Relaxed crystal structures

Hg8Cd7RhTe8Se8 (P1), relaxed in r2SCAN+rVV10:
{"group": "P1", "cell": {"a": 9.946, "b": 9.945, "c": 11.77, "alpha": 90.06, "beta": 65.03, "gamma": 72.59}, "sites": [["Hg", "1a", 0.5002, 0.7503, 0.7502], ["Hg", "1a", 0.0021, 0.0004, 0], ["Hg", "1a", 0.497, 0.2455, 0.2407], ["Hg", "1a", 0, 0.4916, 0.4938], ["Hg", "1a", 0.2522, 0.1242, 0.6259], ["Hg", "1a", 0.7445, 0.3644, 0.8708], ["Hg", "1a", 0.2516, 0.6156, 0.1161], ["Hg", "1a", 0.7442, 0.871, 0.3735], ["Rh", "1a", 0.3659, 0.1678, 0.925], ["Cd", "1a", 0.8677, 0.4162, 0.1729], ["Cd", "1a", 0.3646, 0.6657, 0.4242], ["Cd", "1a", 0.8637, 0.918, 0.6749], ["Cd", "1a", 0.1142, 0.5389, 0.8012], ["Cd", "1a", 0.6159, 0.7951, 0.0469], ["Cd", "1a", 0.1187, 0.041, 0.296], ["Cd", "1a", 0.6125, 0.2927, 0.5514], ["Te", "1a", 0.4557, 0.3346, 0.0299], ["Te", "1a", 0.9626, 0.5964, 0.2866], ["Te", "1a", 0.4598, 0.845, 0.5395], ["Te", "1a", 0.9652, 0.0933, 0.7875], ["Te", "1a", 0.2117, 0.7219, 0.9106], ["Te", "1a", 0.7154, 0.971, 0.1612], ["Te", "1a", 0.2147, 0.2174, 0.4142], ["Te", "1a", 0.7105, 0.4732, 0.6629], ["Se", "1a", 0.5792, 0.9282, 0.8568], ["Se", "1a", 0.1061, 0.1647, 0.0949], ["Se", "1a", 0.5901, 0.4094, 0.3512], ["Se", "1a", 0.0881, 0.6604, 0.6042], ["Se", "1a", 0.342, 0.2828, 0.7404], ["Se", "1a", 0.8353, 0.5356, 0.9773], ["Se", "1a", 0.3417, 0.7837, 0.2253], ["Se", "1a", 0.8411, 0.0381, 0.4764]]}

Hg7Cd8OsTe8Se8 (P1), relaxed in r2SCAN+rVV10:
{"group": "P1", "cell": {"a": 9.95, "b": 9.909, "c": 11.802, "alpha": 89.45, "beta": 64.45, "gamma": 72.27}, "sites": [["Os", "1a", 0.5123, 0.7758, 0.7587], ["Hg", "1a", 0.0079, -0.0105, -0.0035], ["Hg", "1a", 0.4977, 0.2522, 0.2495], ["Hg", "1a", -0.0083, 0.5004, 0.4998], ["Hg", "1a", 0.2541, 0.1083, 0.6288], ["Hg", "1a", 0.7502, 0.3928, 0.8613], ["Hg", "1a", 0.2574, 0.6313, 0.1102], ["Hg", "1a", 0.7406, 0.873, 0.389], ["Cd", "1a", 0.3625, 0.1787, 0.9306], ["Cd", "1a", 0.8697, 0.4232, 0.1763], ["Cd", "1a", 0.367, 0.6715, 0.4296], ["Cd", "1a", 0.8708, 0.9247, 0.6762], ["Cd", "1a", 0.1268, 0.5517, 0.799], ["Cd", "1a", 0.6207, 0.7945, 0.064], ["Cd", "1a", 0.1167, 0.0502, 0.3049], ["Cd", "1a", 0.613, 0.3061, 0.5571], ["Te", "1a", 0.4694, 0.351, 0.0377], ["Te", "1a", 0.9721, 0.6023, 0.2831], ["Te", "1a", 0.4656, 0.8295, 0.5645], ["Te", "1a", 0.953, 0.1085, 0.7965], ["Te", "1a", 0.2549, 0.7283, 0.8871], ["Te", "1a", 0.7175, 0.9741, 0.1735], ["Te", "1a", 0.2118, 0.2239, 0.4237], ["Te", "1a", 0.6822, 0.5157, 0.6709], ["Se", "1a", 0.5926, 0.9178, 0.8651], ["Se", "1a", 0.0905, 0.1645, 0.1069], ["Se", "1a", 0.5934, 0.4163, 0.3545], ["Se", "1a", 0.0884, 0.6664, 0.6049], ["Se", "1a", 0.3399, 0.2884, 0.7307], ["Se", "1a", 0.8494, 0.543, 0.9775], ["Se", "1a", 0.3402, 0.7924, 0.2335], ["Se", "1a", 0.8372, 0.0477, 0.4846]]}

Hg8Cd7RuTe8Se8 (P1), relaxed in r2SCAN+rVV10:
{"group": "P1", "cell": {"a": 9.963, "b": 9.947, "c": 11.796, "alpha": 90.16, "beta": 65.06, "gamma": 72.6}, "sites": [["Hg", "1a", 0.5002, 0.7503, 0.7502], ["Hg", "1a", 0.0013, 0.0013, 0.0024], ["Hg", "1a", 0.4978, 0.2531, 0.244], ["Hg", "1a", 0.0004, 0.4955, 0.4997], ["Hg", "1a", 0.252, 0.1293, 0.6269], ["Hg", "1a", 0.7446, 0.3692, 0.8785], ["Hg", "1a", 0.254, 0.6203, 0.1228], ["Hg", "1a", 0.7496, 0.8728, 0.3748], ["Ru", "1a", 0.3693, 0.1632, 0.9257], ["Cd", "1a", 0.8706, 0.4182, 0.1775], ["Cd", "1a", 0.3687, 0.6686, 0.4287], ["Cd", "1a", 0.8692, 0.9197, 0.6774], ["Cd", "1a", 0.1187, 0.5423, 0.8042], ["Cd", "1a", 0.621, 0.7955, 0.0512], ["Cd", "1a", 0.1206, 0.0428, 0.3002], ["Cd", "1a", 0.6168, 0.2949, 0.5542], ["Te", "1a", 0.4578, 0.3361, 0.0327], ["Te", "1a", 0.9666, 0.598, 0.2907], ["Te", "1a", 0.4633, 0.8503, 0.5418], ["Te", "1a", 0.9673, 0.0973, 0.7909], ["Te", "1a", 0.2148, 0.7238, 0.9164], ["Te", "1a", 0.7148, 0.976, 0.1661], ["Te", "1a", 0.2164, 0.2214, 0.4156], ["Te", "1a", 0.7136, 0.4744, 0.668], ["Se", "1a", 0.5881, 0.9235, 0.8584], ["Se", "1a", 0.1049, 0.1656, 0.0997], ["Se", "1a", 0.5935, 0.4125, 0.3556], ["Se", "1a", 0.0929, 0.6625, 0.6072], ["Se", "1a", 0.3444, 0.286, 0.7411], ["Se", "1a", 0.8414, 0.5373, 0.9813], ["Se", "1a", 0.3461, 0.7865, 0.2299], ["Se", "1a", 0.8441, 0.0398, 0.4802]]}

Hg8Cd7MoTe8Se8 (P1), relaxed in r2SCAN+rVV10:
{"group": "P1", "cell": {"a": 9.822, "b": 10.021, "c": 11.794, "alpha": 90.77, "beta": 66.15, "gamma": 72.88}, "sites": [["Hg", "1a", 0.5002, 0.7503, 0.7502], ["Hg", "1a", 0.0022, 0.0055, 0.0027], ["Hg", "1a", 0.4874, 0.2419, 0.2379], ["Hg", "1a", -0.005, 0.5003, 0.4975], ["Hg", "1a", 0.2399, 0.1322, 0.6347], ["Hg", "1a", 0.7252, 0.3702, 0.8759], ["Hg", "1a", 0.2291, 0.636, 0.1284], ["Hg", "1a", 0.7297, 0.8816, 0.3784], ["Mo", "1a", 0.335, 0.182, 0.927], ["Cd", "1a", 0.858, 0.424, 0.1759], ["Cd", "1a", 0.3591, 0.6702, 0.4284], ["Cd", "1a", 0.8522, 0.9224, 0.6845], ["Cd", "1a", 0.1039, 0.5487, 0.8046], ["Cd", "1a", 0.6125, 0.7962, 0.0475], ["Cd", "1a", 0.1086, 0.041, 0.3139], ["Cd", "1a", 0.6147, 0.2997, 0.54], ["Te", "1a", 0.4319, 0.351, 0.037], ["Te", "1a", 0.9477, 0.6066, 0.2949], ["Te", "1a", 0.4487, 0.8548, 0.5468], ["Te", "1a", 0.9537, 0.1037, 0.7968], ["Te", "1a", 0.2078, 0.729, 0.914], ["Te", "1a", 0.7132, 0.9754, 0.1618], ["Te", "1a", 0.207, 0.2262, 0.4222], ["Te", "1a", 0.7073, 0.4763, 0.6632], ["Se", "1a", 0.571, 0.933, 0.8634], ["Se", "1a", 0.0886, 0.1715, 0.119], ["Se", "1a", 0.5806, 0.415, 0.3466], ["Se", "1a", 0.0822, 0.6704, 0.6084], ["Se", "1a", 0.3436, 0.3009, 0.7318], ["Se", "1a", 0.8295, 0.5374, 0.9786], ["Se", "1a", 0.3386, 0.791, 0.2314], ["Se", "1a", 0.8301, 0.0426, 0.4869]]}

Hg8Cd7NbTe8Se8 (P1), relaxed in r2SCAN+rVV10:
{"group": "P1", "cell": {"a": 9.995, "b": 9.993, "c": 11.841, "alpha": 90.34, "beta": 65.17, "gamma": 72.84}, "sites": [["Hg", "1a", 0.5002, 0.7503, 0.7502], ["Hg", "1a", 0.005, -0.0039, 0.0012], ["Hg", "1a", 0.5013, 0.2455, 0.2501], ["Hg", "1a", 0.0008, 0.4987, 0.5021], ["Hg", "1a", 0.252, 0.1212, 0.6247], ["Hg", "1a", 0.7494, 0.3698, 0.8748], ["Hg", "1a", 0.251, 0.62, 0.1264], ["Hg", "1a", 0.7535, 0.873, 0.376], ["Nb", "1a", 0.3677, 0.1679, 0.9261], ["Cd", "1a", 0.8673, 0.421, 0.179], ["Cd", "1a", 0.3678, 0.6683, 0.4296], ["Cd", "1a", 0.8706, 0.9212, 0.6777], ["Cd", "1a", 0.1136, 0.5466, 0.8069], ["Cd", "1a", 0.619, 0.795, 0.0558], ["Cd", "1a", 0.122, 0.0414, 0.3049], ["Cd", "1a", 0.62, 0.2965, 0.5529], ["Te", "1a", 0.4605, 0.3385, 0.0375], ["Te", "1a", 0.9653, 0.5976, 0.2933], ["Te", "1a", 0.4672, 0.8486, 0.5409], ["Te", "1a", 0.9666, 0.0982, 0.794], ["Te", "1a", 0.2173, 0.7217, 0.9177], ["Te", "1a", 0.7189, 0.9736, 0.1668], ["Te", "1a", 0.2152, 0.2247, 0.4184], ["Te", "1a", 0.7138, 0.4766, 0.6688], ["Se", "1a", 0.5849, 0.9266, 0.8616], ["Se", "1a", 0.1066, 0.1658, 0.1018], ["Se", "1a", 0.5931, 0.4136, 0.3566], ["Se", "1a", 0.0921, 0.6656, 0.61], ["Se", "1a", 0.3435, 0.2871, 0.7403], ["Se", "1a", 0.8394, 0.5386, 0.9832], ["Se", "1a", 0.345, 0.7867, 0.2319], ["Se", "1a", 0.844, 0.042, 0.4827]]}

Hg7Cd8TaTe8Se8 (P1), relaxed in r2SCAN+rVV10:
{"group": "P1", "cell": {"a": 10.008, "b": 10.006, "c": 11.84, "alpha": 90, "beta": 64.98, "gamma": 72.56}, "sites": [["Ta", "1a", 0.5046, 0.7583, 0.7546], ["Hg", "1a", -0.0025, -0.0009, 0.0011], ["Hg", "1a", 0.4983, 0.254, 0.2528], ["Hg", "1a", 0.0042, 0.4997, 0.4959], ["Hg", "1a", 0.248, 0.1246, 0.6284], ["Hg", "1a", 0.7502, 0.3799, 0.8739], ["Hg", "1a", 0.2541, 0.6241, 0.1245], ["Hg", "1a", 0.7516, 0.8753, 0.3764], ["Cd", "1a", 0.3607, 0.1782, 0.9303], ["Cd", "1a", 0.8682, 0.4214, 0.1765], ["Cd", "1a", 0.3671, 0.6722, 0.4286], ["Cd", "1a", 0.8728, 0.9229, 0.673], ["Cd", "1a", 0.1196, 0.5482, 0.8011], ["Cd", "1a", 0.6181, 0.7943, 0.0578], ["Cd", "1a", 0.1167, 0.0478, 0.3029], ["Cd", "1a", 0.6152, 0.3002, 0.5533], ["Te", "1a", 0.4664, 0.3488, 0.0404], ["Te", "1a", 0.9662, 0.6013, 0.2878], ["Te", "1a", 0.4661, 0.8459, 0.5525], ["Te", "1a", 0.9594, 0.1027, 0.793], ["Te", "1a", 0.23, 0.7276, 0.9074], ["Te", "1a", 0.7115, 0.9765, 0.169], ["Te", "1a", 0.214, 0.2239, 0.4186], ["Te", "1a", 0.7044, 0.4921, 0.6684], ["Se", "1a", 0.5902, 0.9152, 0.8556], ["Se", "1a", 0.0905, 0.1662, 0.107], ["Se", "1a", 0.5929, 0.4196, 0.3567], ["Se", "1a", 0.092, 0.668, 0.6063], ["Se", "1a", 0.3419, 0.2933, 0.7317], ["Se", "1a", 0.8455, 0.5435, 0.9802], ["Se", "1a", 0.3415, 0.7935, 0.2335], ["Se", "1a", 0.84, 0.0466, 0.4822]]}

Hg8Cd7IrTe8Se8 (P1), relaxed in r2SCAN+rVV10:
{"group": "P1", "cell": {"a": 9.943, "b": 9.946, "c": 11.766, "alpha": 90.04, "beta": 65.04, "gamma": 72.55}, "sites": [["Hg", "1a", 0.5002, 0.7503, 0.7502], ["Hg", "1a", 0.0034, -0.0006, 0], ["Hg", "1a", 0.4969, 0.245, 0.241], ["Hg", "1a", -0.0006, 0.4909, 0.4943], ["Hg", "1a", 0.2524, 0.1229, 0.6258], ["Hg", "1a", 0.7456, 0.3632, 0.8703], ["Hg", "1a", 0.2523, 0.6145, 0.1162], ["Hg", "1a", 0.745, 0.8699, 0.373], ["Ir", "1a", 0.3668, 0.169, 0.9253], ["Cd", "1a", 0.8685, 0.4156, 0.1721], ["Cd", "1a", 0.3649, 0.6644, 0.4243], ["Cd", "1a", 0.8635, 0.9176, 0.6746], ["Cd", "1a", 0.1143, 0.5377, 0.8017], ["Cd", "1a", 0.6156, 0.7958, 0.0468], ["Cd", "1a", 0.1202, 0.0403, 0.2952], ["Cd", "1a", 0.613, 0.2914, 0.5517], ["Te", "1a", 0.4559, 0.3328, 0.0291], ["Te", "1a", 0.9632, 0.5951, 0.2864], ["Te", "1a", 0.4605, 0.844, 0.539], ["Te", "1a", 0.9655, 0.0919, 0.7876], ["Te", "1a", 0.2123, 0.7205, 0.9105], ["Te", "1a", 0.716, 0.9707, 0.1608], ["Te", "1a", 0.2148, 0.2169, 0.4142], ["Te", "1a", 0.7099, 0.4727, 0.6633], ["Se", "1a", 0.5754, 0.932, 0.8576], ["Se", "1a", 0.1115, 0.1641, 0.0912], ["Se", "1a", 0.591, 0.408, 0.351], ["Se", "1a", 0.0881, 0.6593, 0.6045], ["Se", "1a", 0.3425, 0.2798, 0.7429], ["Se", "1a", 0.8348, 0.5354, 0.9771], ["Se", "1a", 0.3424, 0.7827, 0.2251], ["Se", "1a", 0.842, 0.0372, 0.4756]]}

Hg8Cd7PtTe8Se8 (P1), relaxed in r2SCAN+rVV10:
{"group": "P1", "cell": {"a": 9.804, "b": 9.985, "c": 11.665, "alpha": 91.24, "beta": 65.94, "gamma": 73.97}, "sites": [["Hg", "1a", 0.5002, 0.7503, 0.7502], ["Hg", "1a", 0.0259, -0.0181, -0.004], ["Hg", "1a", 0.5002, 0.2014, 0.1995], ["Hg", "1a", 0.0128, 0.4612, 0.4672], ["Hg", "1a", 0.288, 0.0832, 0.6091], ["Hg", "1a", 0.8051, 0.3167, 0.8003], ["Hg", "1a", 0.3074, 0.5621, 0.0836], ["Hg", "1a", 0.776, 0.8377, 0.3512], ["Pt", "1a", 0.2962, 0.2054, 0.913], ["Cd", "1a", 0.8851, 0.3909, 0.154], ["Cd", "1a", 0.3997, 0.6213, 0.3992], ["Cd", "1a", 0.8939, 0.8687, 0.6552], ["Cd", "1a", 0.1352, 0.514, 0.7799], ["Cd", "1a", 0.664, 0.7486, 0.0116], ["Cd", "1a", 0.1618, -0.0117, 0.2858], ["Cd", "1a", 0.6612, 0.2543, 0.507], ["Te", "1a", 0.482, 0.2852, -0.0224], ["Te", "1a", 0.9979, 0.5699, 0.2554], ["Te", "1a", 0.4916, 0.8086, 0.518], ["Te", "1a", 0.999, 0.0517, 0.7712], ["Te", "1a", 0.224, 0.7003, 0.9015], ["Te", "1a", 0.7377, 0.9421, 0.1431], ["Te", "1a", 0.233, 0.191, 0.4046], ["Te", "1a", 0.7144, 0.4616, 0.6367], ["Se", "1a", 0.619, 0.8983, 0.841], ["Se", "1a", 0.1204, 0.1466, 0.1051], ["Se", "1a", 0.6114, 0.3651, 0.3151], ["Se", "1a", 0.1203, 0.6223, 0.5761], ["Se", "1a", 0.3753, 0.2712, 0.7037], ["Se", "1a", 0.8624, 0.4882, 0.9483], ["Se", "1a", 0.3853, 0.741, 0.1986], ["Se", "1a", 0.8753, 0.0025, 0.4597]]}

Hg8Cd7PtTe8Se8 (P1), no spin, relaxed in r2SCAN+rVV10:
{"group": "P1", "cell": {"a": 9.803, "b": 9.986, "c": 11.665, "alpha": 91.25, "beta": 65.94, "gamma": 73.96}, "sites": [["Hg", "1a", 0.5, 0.75, 0.75], ["Hg", "1a", 0.0258, -0.0185, -0.0041], ["Hg", "1a", 0.4998, 0.2014, 0.199], ["Hg", "1a", 0.0126, 0.4607, 0.4667], ["Hg", "1a", 0.2877, 0.0829, 0.6091], ["Hg", "1a", 0.8053, 0.3164, 0.7998], ["Hg", "1a", 0.3072, 0.562, 0.0834], ["Hg", "1a", 0.7757, 0.8375, 0.351], ["Pt", "1a", 0.296, 0.2052, 0.9127], ["Cd", "1a", 0.8849, 0.3907, 0.1537], ["Cd", "1a", 0.3994, 0.6211, 0.3989], ["Cd", "1a", 0.8936, 0.8686, 0.6548], ["Cd", "1a", 0.135, 0.5139, 0.7794], ["Cd", "1a", 0.6638, 0.7484, 0.0113], ["Cd", "1a", 0.1616, -0.0117, 0.2855], ["Cd", "1a", 0.661, 0.2541, 0.5067], ["Te", "1a", 0.4819, 0.2851, -0.0228], ["Te", "1a", 0.9976, 0.5697, 0.2551], ["Te", "1a", 0.4913, 0.8083, 0.5178], ["Te", "1a", 0.9986, 0.0514, 0.7711], ["Te", "1a", 0.2237, 0.6999, 0.9013], ["Te", "1a", 0.7373, 0.9419, 0.1429], ["Te", "1a", 0.2329, 0.1907, 0.4045], ["Te", "1a", 0.7141, 0.4614, 0.6364], ["Se", "1a", 0.6187, 0.8981, 0.8408], ["Se", "1a", 0.1202, 0.1464, 0.1047], ["Se", "1a", 0.6111, 0.365, 0.3148], ["Se", "1a", 0.1199, 0.6221, 0.5757], ["Se", "1a", 0.375, 0.271, 0.7034], ["Se", "1a", 0.8622, 0.488, 0.948], ["Se", "1a", 0.3851, 0.7409, 0.1984], ["Se", "1a", 0.8751, 0.0024, 0.4593]]}

Hg7Cd8AuTe8Se8 (P1), relaxed in r2SCAN+rVV10:
{"group": "P1", "cell": {"a": 9.974, "b": 9.961, "c": 11.783, "alpha": 89.59, "beta": 64.83, "gamma": 72.28}, "sites": [["Au", "1a", 0.5048, 0.7576, 0.757], ["Hg", "1a", 0.001, -0.0049, 0.0005], ["Hg", "1a", 0.5015, 0.2535, 0.2486], ["Hg", "1a", -0.0028, 0.497, 0.5034], ["Hg", "1a", 0.257, 0.1185, 0.6243], ["Hg", "1a", 0.7513, 0.3791, 0.8697], ["Hg", "1a", 0.2481, 0.6313, 0.1211], ["Hg", "1a", 0.7436, 0.874, 0.3818], ["Cd", "1a", 0.3682, 0.1722, 0.9287], ["Cd", "1a", 0.8675, 0.423, 0.1781], ["Cd", "1a", 0.3669, 0.6748, 0.4295], ["Cd", "1a", 0.8668, 0.9229, 0.68], ["Cd", "1a", 0.1181, 0.5496, 0.8043], ["Cd", "1a", 0.6171, 0.799, 0.0527], ["Cd", "1a", 0.1164, 0.048, 0.3031], ["Cd", "1a", 0.6186, 0.2986, 0.5554], ["Te", "1a", 0.464, 0.3543, 0.0402], ["Te", "1a", 0.9656, 0.6007, 0.2912], ["Te", "1a", 0.4647, 0.8422, 0.5523], ["Te", "1a", 0.9645, 0.1027, 0.7917], ["Te", "1a", 0.2266, 0.727, 0.9064], ["Te", "1a", 0.7129, 0.9754, 0.1699], ["Te", "1a", 0.2162, 0.2237, 0.4169], ["Te", "1a", 0.7034, 0.4886, 0.6681], ["Se", "1a", 0.5922, 0.9191, 0.8577], ["Se", "1a", 0.0909, 0.1665, 0.1058], ["Se", "1a", 0.5917, 0.418, 0.3573], ["Se", "1a", 0.0907, 0.6665, 0.6061], ["Se", "1a", 0.3414, 0.292, 0.7316], ["Se", "1a", 0.8416, 0.543, 0.9811], ["Se", "1a", 0.3414, 0.7928, 0.2316], ["Se", "1a", 0.8411, 0.0419, 0.4822]]}

Hg8Cd7IrTe8Se8 (P1), relaxed in r2SCAN+rVV10:
{"group": "P1", "cell": {"a": 9.677, "b": 10.011, "c": 11.751, "alpha": 90.91, "beta": 66.77, "gamma": 72.27}, "sites": [["Hg", "1a", 0.5002, 0.7503, 0.7502], ["Hg", "1a", -0.0006, 0.0011, 0.0006], ["Hg", "1a", 0.475, 0.2323, 0.2254], ["Hg", "1a", -0.0108, 0.4872, 0.495], ["Hg", "1a", 0.2193, 0.1308, 0.6487], ["Hg", "1a", 0.6887, 0.3667, 0.8853], ["Hg", "1a", 0.1889, 0.6465, 0.1324], ["Hg", "1a", 0.6981, 0.8852, 0.3834], ["Ir", "1a", 0.3066, 0.1888, 0.9308], ["Cd", "1a", 0.8513, 0.4134, 0.1708], ["Cd", "1a", 0.3458, 0.6567, 0.4295], ["Cd", "1a", 0.8293, 0.9187, 0.6894], ["Cd", "1a", 0.091, 0.5352, 0.8068], ["Cd", "1a", 0.5932, 0.7956, 0.045], ["Cd", "1a", 0.1016, 0.031, 0.3173], ["Cd", "1a", 0.6054, 0.2939, 0.5373], ["Te", "1a", 0.3937, 0.3475, 0.0377], ["Te", "1a", 0.9214, 0.6029, 0.3017], ["Te", "1a", 0.4256, 0.8482, 0.5514], ["Te", "1a", 0.9308, 0.1016, 0.8019], ["Te", "1a", 0.2008, 0.7209, 0.9062], ["Te", "1a", 0.7072, 0.9659, 0.1571], ["Te", "1a", 0.2039, 0.2138, 0.4252], ["Te", "1a", 0.6962, 0.4707, 0.6638], ["Se", "1a", 0.5353, 0.952, 0.8713], ["Se", "1a", 0.0927, 0.16, 0.1166], ["Se", "1a", 0.5716, 0.4011, 0.3405], ["Se", "1a", 0.0655, 0.663, 0.6123], ["Se", "1a", 0.3418, 0.2872, 0.737], ["Se", "1a", 0.8107, 0.5308, 0.9774], ["Se", "1a", 0.3275, 0.7762, 0.2304], ["Se", "1a", 0.8191, 0.0333, 0.4858]]}
